Relaxed point defects in Ba11Sb4Te5 (Cc)

Each is one defect in a periodic cell, named by the atoms that it adds and removes. Nearby atoms may have rearranged, and its site needn't be the most stable one. Unless it was free, the lattice is the bulk crystal's, which may come from another functional.

One Te vacancy (Ba44Sb16Te19), relaxed in r2SCAN+rVV10:
79
Lattice="0 14.6546 0 -12.8064 -7.3273 -0.0795 0.1124 -14.6546 17.9587" pbc="T T T"
Sb -8.988 -2.728 0.616
Sb -10.712 1.816 0.662
Ba -7.986 8.435 0.96
Ba -1.521 9.912 1.01
Ba -12.745 -7.276 1.292
Sb -4.822 9.971 2
Te -6.489 5.586 2.185
Te -1.576 6.448 2.314
Ba -11.765 -3.632 2.485
Ba -10.005 4.701 2.451
Ba -8.467 0.056 2.652
Ba -3.562 -1.501 2.923
Sb -10.139 -6.391 3.673
Te -0.441 -2.794 3.753
Te -2.11 1.683 3.826
Ba -5.593 2.717 3.799
Ba -7.555 -3.637 3.914
Ba -12.061 1.071 3.996
Ba -4.184 7.644 4.388
Sb -10.636 -1.815 5.143
Sb -8.969 2.747 5.117
Te -5.872 -0.698 5.238
Ba -7.954 -8.434 5.452
Ba -1.488 4.713 5.48
Ba -12.699 -7.374 5.764
Sb -4.793 4.637 6.478
Te -6.455 -5.587 6.68
Te -1.546 8.185 6.791
Ba -9.985 -4.708 6.94
Ba -11.757 -11.023 6.977
Ba -8.568 -0.003 7.228
Ba -3.588 1.385 7.314
Sb -10.119 -8.263 8.164
Te -0.454 2.763 8.211
Ba -5.584 -2.703 8.291
Te -2.078 -1.707 8.313
Ba -7.532 -11.005 8.42
Ba -12.083 -1.098 8.497
Ba -4.168 -7.662 8.866
Sb -8.973 -2.755 9.62
Sb -10.663 -12.843 9.656
Te -5.856 0.714 9.739
Ba -7.941 -6.218 9.954
Ba -1.489 -4.722 9.977
Ba -12.698 -7.28 10.251
Sb -4.785 -4.645 10.983
Te -6.436 -9.071 11.173
Te -1.544 -8.202 11.284
Ba -9.993 -9.942 11.425
Ba -11.76 -3.644 11.472
Ba -8.559 0.004 11.725
Ba -3.58 -1.381 11.814
Sb -10.123 -6.394 12.662
Te -0.455 -2.763 12.718
Ba -5.55 -11.965 12.796
Te -2.072 1.705 12.799
Ba -7.521 -3.648 12.918
Ba -12.083 -13.566 12.987
Ba -4.147 -7.005 13.359
Sb -10.653 -16.476 14.143
Sb -8.973 -11.894 14.086
Te -5.821 -0.711 14.272
Ba -7.935 -8.43 14.412
Ba -1.481 -9.968 14.481
Ba 0.074 -0.026 14.836
Sb -4.769 -10.021 15.484
Te -6.423 -5.611 15.653
Te -1.518 -6.462 15.784
Ba -9.967 -4.715 15.928
Ba -11.746 -11.002 15.955
Ba -8.558 -14.646 16.187
Ba -3.695 -13.249 16.55
Sb -10.094 -8.245 17.14
Te -0.446 -11.89 17.226
Ba -7.569 -10.924 17.338
Ba -5.489 -2.762 17.252
Te -2.051 -1.689 17.36
Ba -12.034 -15.753 17.476
Ba -4.106 -7.677 17.86
